Relaxed structures: V4Nb2MoWTe16

In V4Nb2MoWTe16, every Te atom was replaced by S or Se. Each began in the structure of V4Nb2MoWTe16, and the atoms and the lattice relaxed within its symmetry.

V4Nb2MoWS16 (Amm2), spin-polarized, relaxed in r2SCAN+rVV10:
{"group": "Amm2", "cell": {"a": 12.176, "b": 6.446, "c": 11.177}, "sites": [["Mo", "2a", 0, 0, 0.0048], ["Nb", "4d", 0, 0.2492, 0.2489], ["S", "4c", 0.1299, 0, 0.6662], ["S", "4c", 0.1303, 0, 0.1667], ["S", "4c", 0.3795, 0, 0.5022], ["S", "4c", 0.3795, 0, 0.0022], ["S", "8f", 0.1263, 0.2492, 0.421], ["S", "8f", 0.3794, 0.25, 0.7523], ["V", "2b", 0.5, 0, 0.1689], ["V", "2b", 0.5, 0, 0.6689], ["V", "4e", 0.5, 0.25, 0.4189], ["W", "2a", 0, 0, 0.5043]]}

V4Nb2MoWSe16 (Amm2), spin-polarized, relaxed in r2SCAN+rVV10:
{"group": "Amm2", "cell": {"a": 12.878, "b": 6.724, "c": 11.652}, "sites": [["Mo", "2a", 0, 0, 0.0085], ["Nb", "4d", 0, 0.2397, 0.2484], ["Se", "4c", 0.1281, 0, 0.6662], ["Se", "4c", 0.1354, 0, 0.1674], ["Se", "4c", 0.3777, 0, 0.5022], ["Se", "4c", 0.3779, 0, 0.0023], ["Se", "8f", 0.1273, 0.2478, 0.9208], ["Se", "8f", 0.3777, 0.2499, 0.7523], ["V", "2b", 0.5, 0, 0.1691], ["V", "2b", 0.5, 0, 0.6689], ["V", "4e", 0.5, 0.2499, 0.4189], ["W", "2a", 0, 0, 0.5004]]}
